Relaxed crystal structures

Pd8PbH4 (I4/mmm), relaxed in r2SCAN:
{"group": "I4/mmm", "cell": {"a": 8.637, "c": 4.065}, "sites": [["Pd", "8h", 0.3328, 0.3328, 0], ["Pd", "8i", 0.3331, 0, 0], ["Pb", "2a", 0, 0, 0], ["H", "8j", 0.1844, 0.5, 0]]}

Li3Pd2H4 (C2/m), relaxed in r2SCAN:
{"group": "C2/m", "cell": {"a": 9.474, "b": 3.146, "c": 6.868, "beta": 125.03}, "sites": [["Li", "2a", 0, 0, 0], ["Li", "4i", 0.1726, 0, 0.7561], ["Pd", "4i", 0.4059, 0, 0.6264], ["H", "4i", 0.2028, 0, 0.3462], ["H", "4i", 0.3943, 0, 0.113]]}

Pd3CuH2 (Cmmm), relaxed in r2SCAN:
{"group": "Cmmm", "cell": {"a": 5.599, "b": 7.889, "c": 2.823}, "sites": [["Pd", "2a", 0, 0, 0], ["Pd", "4f", 0.25, 0.25, 0.5], ["Cu", "2b", 0.5, 0, 0], ["H", "4i", 0, 0.237, 0]]}

Ce2PbH2 (I4/mmm), relaxed in r2SCAN:
{"group": "I4/mmm", "cell": {"a": 4.221, "c": 11.173}, "sites": [["Ce", "4e", 0, 0, 0.347], ["Pb", "2a", 0, 0, 0], ["H", "4d", 0, 0.5, 0.25]]}

Pr2PbH2 (I4/mmm), no spin, relaxed in r2SCAN:
{"group": "I4/mmm", "cell": {"a": 4.205, "c": 11.402}, "sites": [["Pr", "4e", 0, 0, 0.3484], ["Pb", "2a", 0, 0, 0], ["H", "4d", 0, 0.5, 0.25]]}

La2PbH2 (I4/mmm), relaxed in r2SCAN:
{"group": "I4/mmm", "cell": {"a": 4.288, "c": 11.385}, "sites": [["La", "4e", 0, 0, 0.3498], ["Pb", "2a", 0, 0, 0], ["H", "4d", 0, 0.5, 0.25]]}

HfPdH (P4/nmm), relaxed in r2SCAN:
{"group": "P4/nmm", "origin": 2, "cell": {"a": 3.414, "c": 6.557}, "sites": [["Hf", "2c", 0.25, 0.25, 0.1793], ["Pd", "2c", 0.25, 0.25, 0.6164], ["H", "2a", 0.75, 0.25, 0]]}

HfPdH (Cmcm), relaxed in r2SCAN:
{"group": "Cmcm", "cell": {"a": 3.303, "b": 10.937, "c": 4.21}, "sites": [["Hf", "4c", 0, 0.1502, 0.25], ["Pd", "4c", 0, 0.4251, 0.25], ["H", "4c", 0, 0.7653, 0.25]]}

Li3Pd2H4 (I4/mmm), relaxed in r2SCAN:
{"group": "I4/mmm", "cell": {"a": 2.787, "c": 20.276}, "sites": [["Li", "2a", 0, 0, 0], ["Li", "4e", 0, 0, 0.1994], ["Pd", "4e", 0, 0, 0.4007], ["H", "4e", 0, 0, 0.0959], ["H", "4e", 0, 0, 0.3003]]}

NaPd3H2 (Cmmm), relaxed in LDA:
{"group": "Cmmm", "cell": {"a": 5.564, "b": 8.427, "c": 2.761}, "sites": [["Na", "2a", 0, 0, 0], ["Pd", "2b", 0.5, 0, 0], ["Pd", "4f", 0.25, 0.25, 0.5], ["H", "4i", 0, 0.2822, 0]]}
